Relaxed structures: P63/mmc MoSe2(0001) on R-3m Al4C3(0001)

1 cell of MoSe2(0001) on 1 of Al4C3(0001), with [1-210] along [1-210]; the film is strained by +0.6% and +0.6% in the plane and −0.1% along its normal. The learned potential PET-MAD placed the film on the substrate, for up to three pairs of terminations. DFT then relaxed up to 6 Å on each side of the interface, with the rest of the substrate held and the rest of the film rigid, and the same atoms of each slab alone.

The interface (12 Al, 9 C, 4 Mo and 8 Se atoms), relaxed in r2SCAN+rVV10:
33
Lattice="3.3304 0 0 -1.6652 2.8842 0 0 0 64" pbc="T T F"
Al -0.002 1.918 7.647
C 1.663 2.879 7.884
Al -1.663 2.881 9.825
C 0 1.919 10.832
Al 1.667 0.957 11.814
C 1.665 0.961 13.723
Al 0 1.923 14.06
Al 1.665 0.961 15.879
C 0 1.923 16.216
Al 0 1.923 18.128
C 1.665 0.961 19.119
Al 0 0 20.11
C 0 0 22.022
Al 1.665 0.961 22.36
Al 0 0 24.178
C 1.665 0.961 24.515
Al 1.664 0.963 26.43
C 3.328 0.002 27.414
Al -0.003 1.926 28.42
C -0.003 1.927 30.352
Al -0.002 0.003 30.624
Se 3.32 0.014 33.453
Mo 1.654 0.976 35.098
Se 3.319 0.015 36.748
Se 1.642 0.979 39.958
Mo 3.307 0.018 41.611
Se 1.642 0.979 43.264
Se 3.308 0.018 46.514
Mo 1.642 0.979 48.167
Se 3.308 0.018 49.82
Se 1.645 0.981 53.097
Mo 3.31 0.02 54.739
Se 1.645 0.983 56.387

The strained slab of P63/mmc MoSe2(0001) alone (4 Mo and 8 Se atoms), relaxed in r2SCAN+rVV10:
12
Lattice="3.3304 0 0 -1.6652 2.8842 0 0 0 38.4" pbc="T T F"
Se 3.304 0.019 7.714
Mo 1.639 0.98 9.362
Se 3.304 0.019 11.012
Se 1.638 0.98 14.279
Mo 3.303 0.018 15.932
Se 1.638 0.98 17.585
Se 3.304 0.018 20.835
Mo 1.639 0.98 22.488
Se 3.304 0.018 24.141
Se 1.641 0.981 27.418
Mo 3.306 0.021 29.06
Se 1.641 0.984 30.708
